Relaxed structures: Fm-3m SrO(100) on Pnma Sr2Sn(100)

4 cells of SrO(100) on 1 of Sr2Sn(100), with [001] along [010]; the film is strained by +3.9% and −2.1% in the plane and −0.1% along its normal. The learned potential PET-MAD placed the film on the substrate, for up to three pairs of terminations. DFT then relaxed up to 6 Å on each side of the interface, with the rest of the substrate held and the rest of the film rigid, and the same atoms of each slab alone.

The interface (28 O, 12 Sn and 52 Sr atoms), relaxed in r2SCAN+rVV10:
92
Lattice="5.3505 0 0 0 10.0776 0 0 0 56" pbc="T T F"
Sr 1.34 8.2 7.006
Sr 1.336 4.123 7.488
Sn 4.017 6.237 8.274
Sn 1.341 1.127 8.724
Sr 4.016 9.497 9.442
Sr 4.018 3.242 10.415
Sr 1.345 6.861 10.869
Sr 1.338 0.743 12.033
Sn 1.338 3.962 12.831
Sn 4.013 9 12.811
Sr 4.013 5.782 13.609
Sr 4.013 1.824 14.739
Sr 1.338 8.253 15.097
Sr 1.338 4.296 16.227
Sn 1.338 1.077 17.025
Sn 4.013 6.116 17.005
Sr 4.013 9.335 17.803
Sr 4.013 3.214 18.933
Sr 1.338 6.863 19.291
Sr 1.338 0.743 20.421
Sn 1.338 3.962 21.219
Sn 4.013 9 21.199
Sr 4.013 5.782 21.997
Sr 4.013 1.824 23.127
Sr 1.338 8.253 23.485
Sr 1.338 4.296 24.615
Sn 1.338 1.077 25.413
Sn 4.013 6.116 25.393
Sr 4.014 9.307 26.2
Sr 4.015 3.269 27.329
Sr 1.342 6.784 27.872
Sr 1.342 0.608 28.751
Sn 4.017 8.966 29.529
Sn 1.344 3.871 29.951
Sr 4.023 6.005 30.799
Sr 4.021 1.879 31.019
O 4.031 6.407 33.309
O 4.03 1.481 33.432
Sr 4.036 8.965 33.396
Sr 1.356 6.433 33.525
Sr 1.356 1.453 33.608
O 1.349 8.98 33.743
Sr 4.032 3.968 33.774
O 1.363 3.949 33.903
O 1.358 1.419 36.143
O 1.357 6.471 36.129
Sr 1.359 8.976 36.135
O 4.032 8.979 36.12
Sr 4.033 1.386 36.156
Sr 1.359 3.953 36.241
O 4.035 3.955 36.194
Sr 4.034 6.506 36.161
Sr 1.359 1.427 38.732
O 4.035 1.427 38.732
O 1.359 3.946 38.732
Sr 4.035 3.946 38.732
Sr 1.359 6.466 38.732
O 4.035 6.466 38.732
O 1.359 8.985 38.732
Sr 4.035 8.985 38.732
O 1.359 1.427 41.303
Sr 4.035 1.427 41.303
Sr 1.359 3.946 41.303
O 4.035 3.946 41.303
O 1.359 6.466 41.303
Sr 4.035 6.466 41.303
Sr 1.359 8.985 41.303
O 4.035 8.985 41.303
Sr 1.359 1.427 43.873
O 4.035 1.427 43.873
O 1.359 3.946 43.873
Sr 4.035 3.946 43.873
Sr 1.359 6.466 43.873
O 4.035 6.466 43.873
O 1.359 8.985 43.873
Sr 4.035 8.985 43.873
O 1.352 1.426 46.446
Sr 4.039 1.426 46.444
Sr 1.364 3.946 46.444
O 4.027 3.945 46.446
O 1.352 6.464 46.446
Sr 4.039 6.465 46.444
Sr 1.364 8.985 46.444
O 4.027 8.984 46.446
O 4.033 1.42 48.917
O 1.358 3.94 48.917
O 4.033 6.459 48.917
O 1.358 8.979 48.917
Sr 1.358 1.424 48.983
Sr 4.033 3.943 48.983
Sr 1.358 6.463 48.983
Sr 4.033 8.982 48.983

The strained slab of Fm-3m SrO(100) alone (28 O and 28 Sr atoms), relaxed in r2SCAN+rVV10:
56
Lattice="5.3505 0 0 0 10.0776 0 0 0 28.8" pbc="T T F"
Sr 1.36 1.422 6.732
Sr 4.035 3.942 6.732
Sr 1.36 6.461 6.732
Sr 4.035 8.98 6.732
O 4.036 1.421 6.789
O 1.361 3.94 6.789
O 4.036 6.46 6.789
O 1.361 8.979 6.789
O 1.36 1.423 9.242
O 4.035 3.942 9.242
O 1.36 6.461 9.242
O 4.035 8.981 9.242
Sr 4.036 1.423 9.268
Sr 1.361 3.942 9.268
Sr 4.036 6.462 9.268
Sr 1.361 8.981 9.268
Sr 1.361 1.424 11.829
O 4.037 1.424 11.829
O 1.361 3.943 11.829
Sr 4.037 3.943 11.829
Sr 1.361 6.462 11.829
O 4.037 6.462 11.829
O 1.361 8.982 11.829
Sr 4.037 8.982 11.829
O 1.361 1.424 14.4
Sr 4.037 1.424 14.4
Sr 1.361 3.943 14.4
O 4.037 3.943 14.4
O 1.361 6.462 14.4
Sr 4.037 6.462 14.4
Sr 1.361 8.982 14.4
O 4.037 8.982 14.4
Sr 1.361 1.424 16.971
O 4.037 1.424 16.971
O 1.361 3.943 16.971
Sr 4.037 3.943 16.971
Sr 1.361 6.462 16.971
O 4.037 6.462 16.971
O 1.361 8.982 16.971
Sr 4.037 8.982 16.971
O 1.354 1.422 19.543
Sr 4.041 1.423 19.542
Sr 1.365 3.942 19.542
O 4.029 3.942 19.543
O 1.354 6.461 19.543
Sr 4.041 6.462 19.542
Sr 1.365 8.981 19.542
O 4.029 8.98 19.543
O 4.035 1.417 22.014
O 1.36 3.937 22.014
O 4.035 6.456 22.014
O 1.36 8.975 22.014
Sr 1.36 1.421 22.081
Sr 4.035 3.94 22.081
Sr 1.36 6.46 22.081
Sr 4.035 8.979 22.081
